Relaxed structures: Fm-3m ZrN(100) on Immm Rb2PtS2(001)

5 cells of ZrN(100) on 2 of Rb2PtS2(001), with [031] along [010]; the film is strained by +0.6% and +0.3% in the plane and +0.1% along its normal. The learned potential PET-MAD placed the film on the substrate, for up to three pairs of terminations. DFT then relaxed up to 6 Å on each side of the interface, with the rest of the substrate held and the rest of the film rigid, and the same atoms of each slab alone.

The interface (30 N, 10 Pt, 20 Rb, 20 S and 30 Zr atoms), relaxed in r2SCAN+rVV10:
110
Lattice="0 7.2623 0 -7.283 0 0 0 0 50.4" pbc="T T F"
Rb -5.463 3.635 6.658
Rb -1.821 3.635 6.658
Pt -5.469 0.001 8.321
Pt -1.827 0.001 8.321
S -3.646 1.522 8.319
S -0.005 1.522 8.319
S -3.649 5.741 8.319
S -0.008 5.741 8.319
Rb -5.469 3.631 10.276
Rb -1.827 3.631 10.276
Rb -7.282 7.261 11.355
Rb -3.64 7.261 11.355
S -5.462 2.104 13.254
S -1.821 2.104 13.254
Pt -3.642 3.631 13.254
Pt 0 3.631 13.254
S -5.462 5.158 13.254
S -1.821 5.158 13.254
Rb -3.642 0 15.132
Rb 0 0 15.132
Rb -5.462 3.631 16.273
Rb -1.821 3.631 16.273
Pt -5.462 0 18.15
Pt -1.821 0 18.15
S -3.642 1.527 18.15
S 0 1.527 18.15
S -3.642 5.736 18.15
S 0 5.736 18.15
Rb -5.462 3.631 20.028
Rb -1.821 3.631 20.028
Rb -3.642 0 21.169
Rb 0 0 21.169
S -5.462 2.104 23.046
S -1.821 2.104 23.046
Pt -3.642 3.631 23.046
Pt 0 3.631 23.046
S -5.462 5.158 23.046
S -1.821 5.158 23.046
Rb -3.645 0.002 24.927
Rb -7.279 7.247 24.931
Rb -5.424 3.644 25.921
Rb -1.794 3.642 25.92
S -7.244 5.59 27.686
S -3.602 5.612 27.66
Pt -5.423 6.871 28.519
Pt -1.776 6.833 28.594
S -3.597 0.87 29.383
Rb -5.514 3.373 29.352
Rb -1.863 3.503 29.36
S -7.228 0.718 29.533
Zr -6.591 0.019 32.174
Zr -3.658 1.426 32.224
N -5.83 2.22 32.232
N -2.919 3.649 32.172
N -0.001 5.083 32.186
N -1.487 0.747 32.306
Zr -2.188 5.853 32.312
N -4.387 6.539 32.275
Zr -0.726 2.895 32.395
Zr -5.098 4.408 32.395
N -6.572 0.016 34.457
N -3.644 1.472 34.476
Zr -5.824 2.166 34.541
N -0.727 2.926 34.514
Zr -2.927 3.634 34.533
N -5.109 4.377 34.509
Zr -0.011 5.123 34.547
N -2.207 5.819 34.475
Zr -1.472 0.734 34.556
Zr -4.389 6.58 34.551
Zr -6.567 0.018 36.812
N -1.469 0.744 36.812
Zr -3.654 1.47 36.812
N -5.838 2.197 36.812
Zr -0.74 2.923 36.812
N -2.925 3.649 36.812
Zr -5.11 4.375 36.812
N -0.012 5.102 36.812
Zr -2.197 5.828 36.812
N -4.382 6.554 36.812
N -6.567 0.018 39.105
Zr -1.469 0.744 39.105
N -3.654 1.47 39.105
Zr -5.838 2.197 39.105
N -0.74 2.923 39.105
Zr -2.925 3.649 39.105
N -5.11 4.375 39.105
Zr -0.012 5.102 39.105
N -2.197 5.828 39.105
Zr -4.382 6.554 39.105
Zr -6.568 0.017 41.378
N -1.468 0.744 41.41
Zr -3.654 1.469 41.378
N -5.838 2.196 41.41
Zr -0.741 2.922 41.378
N -2.925 3.648 41.41
Zr -5.111 4.374 41.378
N -0.012 5.101 41.41
Zr -2.198 5.827 41.378
N -4.381 6.553 41.41
Zr -1.468 0.745 43.558
Zr -5.838 2.197 43.558
Zr -2.925 3.65 43.558
Zr -0.012 5.102 43.558
Zr -4.381 6.555 43.558
N -6.565 0.019 43.757
N -3.652 1.472 43.757
N -0.739 2.924 43.757
N -5.108 4.377 43.757
N -2.195 5.829 43.757

The strained slab of Fm-3m ZrN(100) alone (30 N and 30 Zr atoms), relaxed in r2SCAN+rVV10:
60
Lattice="0 7.2623 0 -7.283 0 0 0 0 25.6" pbc="T T F"
N -1.457 0.737 7.05
N -5.827 2.189 7.05
N -2.913 3.642 7.05
N 0 5.094 7.05
N -4.37 6.547 7.05
Zr -6.555 0.011 7.191
Zr -3.642 1.463 7.191
Zr -0.728 2.915 7.191
Zr -5.098 4.368 7.191
Zr -2.185 5.82 7.191
N -6.555 0.011 9.33
N -3.642 1.463 9.33
N -0.729 2.916 9.33
N -5.098 4.368 9.33
N -2.185 5.82 9.33
Zr -1.457 0.737 9.405
Zr -5.827 2.189 9.405
Zr -2.913 3.642 9.405
Zr 0 5.094 9.405
Zr -4.37 6.547 9.405
Zr -6.555 0.011 11.654
N -1.457 0.737 11.654
Zr -3.642 1.463 11.654
N -5.827 2.189 11.654
Zr -0.729 2.915 11.654
N -2.913 3.642 11.654
Zr -5.098 4.368 11.654
N 0 5.094 11.654
Zr -2.185 5.82 11.654
N -4.37 6.547 11.654
N -6.555 0.011 13.946
Zr -1.457 0.737 13.946
N -3.642 1.463 13.946
Zr -5.827 2.189 13.946
N -0.729 2.915 13.946
Zr -2.913 3.642 13.946
N -5.098 4.368 13.946
Zr 0 5.094 13.946
N -2.185 5.82 13.946
Zr -4.37 6.547 13.946
Zr -6.556 0.009 16.22
Zr -3.643 1.462 16.22
Zr -0.73 2.914 16.22
Zr -5.099 4.367 16.22
Zr -2.186 5.819 16.22
N -1.456 0.736 16.252
N -5.826 2.188 16.252
N -2.913 3.641 16.252
N 0 5.093 16.252
N -4.37 6.546 16.252
Zr -1.456 0.737 18.4
Zr -5.826 2.19 18.4
Zr -2.913 3.642 18.4
Zr 0 5.095 18.4
Zr -4.37 6.547 18.4
N -6.553 0.012 18.599
N -3.64 1.464 18.599
N -0.727 2.917 18.599
N -5.097 4.369 18.599
N -2.183 5.822 18.599
